Relaxed point defects in Bi4As2Se3 (P-3m1)

Each is one defect in a periodic cell, named by the atoms that it adds and removes. Nearby atoms may have rearranged, and its site needn't be the most stable one. Unless it was free, the lattice is the bulk crystal's, which may come from another functional.

One interstitial H atom (As14Bi28HSe21, charge +1), loosely relaxed in HSE06:
64
Lattice="8.3473 7.2289 0 -2.0868 10.8434 0 0 0 16.6988" pbc="T T T"
Se 2.088 3.559 0.031
Se -0.021 7.181 0.008
Se 4.159 7.183 0.015
Se 8.3 7.192 -0.001
Se 2.1 10.787 0.031
Se 6.23 10.799 0
Se 4.167 14.389 0.021
Bi 1.947 13.312 1.819
Bi 2.011 6.046 1.916
Bi 6.243 6.057 1.888
Bi 4.138 9.605 1.886
Bi -0.022 9.653 1.916
Bi 6.242 13.251 1.871
Bi -0.065 2.407 1.951
As -0.008 4.78 3.503
As 4.149 4.795 3.458
As 2.067 8.411 3.487
As 6.265 8.388 3.511
As -0.027 12.032 3.469
As 4.154 12.02 3.47
As 6.264 15.63 3.474
Bi 5.99 11.027 5.275
Bi 2.168 3.711 5.379
Bi -0.031 7.225 5.417
Bi 4.143 7.314 5.428
Bi 1.995 10.892 5.423
Bi 4.13 14.539 5.393
Bi 6.244 18.001 5.399
Se 0.086 2.351 6.922
Se 2.112 6.033 6.936
Se 6.257 6.016 6.939
Se 0.003 9.595 6.941
Se 4.119 9.677 6.919
Se 2.104 13.271 6.925
Se 6.207 13.27 6.91
H 0.954 1.837 8.029
Se -0.024 4.797 9.771
Se 4.153 4.792 9.771
Se 2.08 8.404 9.775
Se 6.227 8.4 9.772
Se -0.032 12.018 9.828
Se 4.172 12.014 9.778
Se 6.237 15.631 9.767
Bi 2.102 3.622 11.286
Bi 0.013 7.235 11.264
Bi 4.189 7.212 11.288
Bi 8.33 7.218 11.279
Bi 2.191 10.788 11.328
Bi 6.29 10.837 11.268
Bi 4.184 14.449 11.262
As -0.009 2.373 13.233
As 2.068 5.994 13.231
As 6.241 5.993 13.229
As -0.021 9.605 13.219
As 4.149 9.611 13.219
As 2.07 13.225 13.216
As 6.245 13.225 13.222
Bi -0.006 4.825 14.764
Bi 4.186 4.813 14.78
Bi 2.101 8.437 14.784
Bi 6.297 8.411 14.81
Bi 0.026 12.038 14.758
Bi 4.194 12.045 14.801
Bi 6.278 15.657 14.791

One interstitial H atom (As14Bi28HSe21, charge -1), loosely relaxed in HSE06:
64
Lattice="8.3473 7.2289 0 -2.0868 10.8434 0 0 0 16.6988" pbc="T T T"
Se 2.067 3.599 0.046
Se 4.195 7.221 0.033
Se 8.341 7.242 0.027
Se 0.005 7.27 0.046
Se 6.254 10.847 0.032
Se 2.086 10.851 0.039
Se 4.176 14.46 0.026
Bi 0.004 2.401 1.911
Bi 2.072 6.021 1.885
Bi 6.244 6.029 1.912
Bi -0.021 9.623 1.915
Bi 4.169 9.623 1.909
Bi 2.067 13.245 1.914
Bi 6.252 13.258 1.909
As 0.017 4.82 3.483
As 4.186 4.818 3.488
As 2.1 8.428 3.477
As 6.273 8.414 3.494
As 4.195 12.039 3.483
As 0.01 12.061 3.492
As 6.286 15.66 3.494
Bi 2.092 3.621 5.407
Bi 0.014 7.228 5.405
Bi 4.176 7.238 5.402
Bi -2.078 10.846 5.424
Bi 2.107 10.846 5.397
Bi 6.27 10.858 5.397
Bi 4.169 14.463 5.379
Se 0.043 2.418 6.921
Se 2.118 6.031 6.925
Se 6.282 6.016 6.913
Se 0.045 9.641 6.923
Se 4.191 9.66 6.905
Se 6.296 13.234 6.898
Se 2.141 13.258 6.899
H 8.321 7.222 8.565
Se 5.914 8.6 9.717
Se 0.294 12.221 9.678
Se 6.222 15.311 9.711
Se -0.01 4.774 9.829
Se 4.155 4.856 9.845
Se 2.013 8.434 9.844
Se 4.166 12.074 9.831
Bi 8.337 7.231 10.381
Bi 2.112 3.617 11.343
Bi -0.011 7.16 11.335
Bi 6.217 10.841 11.343
Bi 2.099 10.873 11.334
Bi 4.109 7.231 11.353
Bi 4.183 14.429 11.37
As -0.006 2.412 13.218
As 6.261 6.057 13.207
As -0.038 9.663 13.194
As 2.059 6.028 13.279
As 4.166 9.659 13.278
As 2.066 13.248 13.279
As 6.236 13.271 13.286
Bi 0.023 4.739 14.801
Bi 4.252 4.887 14.782
Bi 6.273 8.436 14.788
Bi 2.006 8.476 14.772
Bi -0.014 12.036 14.789
Bi 6.274 15.695 14.78
Bi 4.179 12.054 14.856

One interstitial H atom (As14Bi28HSe21, atomic moments summing to 0.6 μB), loosely relaxed in HSE06:
64
Lattice="8.3473 7.2289 0 -2.0868 10.8434 0 0 0 16.6988" pbc="T T T"
Se 2.077 3.555 0.02
Se -0.017 7.186 0.004
Se 4.152 7.202 0.011
Se 8.302 7.195 0.006
Se 2.073 10.794 0.025
Se 6.244 10.809 0.008
Se 4.177 14.405 0.019
Bi -0.058 2.411 1.946
Bi 2.008 6.031 1.912
Bi 6.242 6.044 1.894
Bi -0.023 9.646 1.915
Bi 4.138 9.604 1.9
Bi 6.233 13.245 1.87
Bi 1.974 13.292 1.852
As -0.005 4.794 3.5
As 4.158 4.792 3.466
As 2.075 8.408 3.477
As 6.268 8.395 3.498
As -0.007 12.032 3.464
As 4.168 12.021 3.48
As 6.255 15.629 3.468
Bi 6.03 10.998 5.304
Bi 2.166 3.707 5.376
Bi -0.032 7.231 5.413
Bi 4.146 7.308 5.414
Bi 2 10.885 5.406
Bi 4.133 14.53 5.391
Bi 6.239 18.002 5.392
Se 0.084 2.343 6.94
Se 2.116 6.037 6.925
Se 6.265 6.024 6.932
Se 0.008 9.611 6.939
Se 4.14 9.671 6.913
Se 2.094 13.262 6.923
Se 6.232 13.266 6.913
H 0.951 1.821 8.059
Se -0.014 4.803 9.774
Se 4.143 4.784 9.764
Se 2.066 8.41 9.774
Se 6.223 8.4 9.775
Se -0.047 12.022 9.819
Se 4.147 12.012 9.782
Se 6.225 15.626 9.764
Bi 2.098 3.62 11.283
Bi 0.011 7.25 11.276
Bi 4.186 7.198 11.287
Bi 2.168 10.79 11.323
Bi 6.299 10.835 11.269
Bi 4.181 14.442 11.27
Bi 6.243 18.056 11.28
As -0.024 2.376 13.223
As 2.059 5.996 13.229
As 6.229 5.999 13.231
As -0.028 9.613 13.22
As 4.145 9.621 13.212
As 2.072 13.234 13.226
As 6.234 13.224 13.219
Bi -0.004 4.81 14.767
Bi 4.174 4.816 14.778
Bi 2.099 8.445 14.789
Bi 6.298 8.425 14.804
Bi 0.035 12.046 14.767
Bi 4.197 12.055 14.792
Bi 6.28 15.655 14.78
